Relaxed surfaces of KMg4P3 (R-3m)

Miller indices refer to the conventional cell with roughly a = 4.2 Å, c = 35.8 Å. A slab's termination, or an adsorbate's site, needn't be the most stable one. Unless it was free, the lattice is the bulk crystal's, which may come from another functional.

A (0001) slab (1 K, 4 Mg and 3 P atoms), relaxed in r2SCAN with the first 2 atoms held:
8
Lattice="4.2787 0 0 -2.1394 3.7055 0 0 0 24.9716" pbc="T T F"
P 0 2.47 11.326
Mg 2.139 1.235 12.4
Mg 0 2.47 7.485
P 0 0 7.663
Mg 0 0 10.1
Mg 0 2.47 14.192
P 2.139 1.235 14.91
K 0 0 16.856

A (10-14) slab (4 K, 16 Mg and 12 P atoms), relaxed in r2SCAN:
32
Lattice="4.2787 0 0 0 12.7292 0 0 0 28.1984" pbc="T T F"
Mg 0 2.582 8.165
P 2.139 3.658 8.615
K 0 6.484 8.558
Mg 2.139 11.312 8.635
P 0 0.101 9.081
P 2.139 8.963 9.157
Mg 2.139 1.447 9.898
Mg 0 9.684 10.264
Mg 2.139 4.39 11.058
Mg 0 12.644 11.725
P 0 5.179 12.047
K 2.139 7.803 12.376
P 2.139 1.381 12.485
P 0 10.383 12.709
Mg 0 2.896 13.058
Mg 2.139 11.307 13.665
Mg 0 5.737 14.534
Mg 2.139 1.419 15.141
P 2.139 6.66 15.489
P 0 2.934 15.714
K 0 9.241 15.823
P 2.139 11.865 16.151
Mg 2.139 4.4 16.473
Mg 0 12.654 17.141
Mg 2.139 7.36 17.935
Mg 0 2.868 18.301
P 0 8.081 19.041
P 2.139 4.213 19.117
P 0 0.656 19.584
Mg 0 5.732 19.563
K 2.139 10.56 19.64
Mg 2.139 1.732 20.033
